Relaxed crystal structures

Sc2Co3Si4 (Cmce), relaxed in r2SCAN:
{"group": "Cmce", "cell": {"a": 5.165, "b": 13.651, "c": 6.73}, "sites": [["Sc", "8f", 0, 0.1077, 0.3995], ["Co", "4a", 0, 0, 0], ["Co", "8e", 0.25, 0.267, 0.25], ["Si", "8e", 0.25, 0.4351, 0.25], ["Si", "8f", 0, 0.1798, 0.0188]]}

ScSi (Cmcm), relaxed in PBEsol:
{"group": "Cmcm", "cell": {"a": 3.948, "b": 9.822, "c": 3.639}, "sites": [["Sc", "4c", 0, 0.139, 0.25], ["Si", "4c", 0, 0.4186, 0.25]]}

ScSi (Pnma), relaxed in r2SCAN:
{"group": "Pnma", "cell": {"a": 14.789, "b": 3.665, "c": 5.332}, "sites": [["Sc", "4c", 0.2154, 0.25, 0.4781], ["Sc", "4c", 0.9651, 0.25, 0.7608], ["Si", "4c", 0.1448, 0.25, 0.9964], ["Si", "4c", 0.8952, 0.25, 0.279]]}
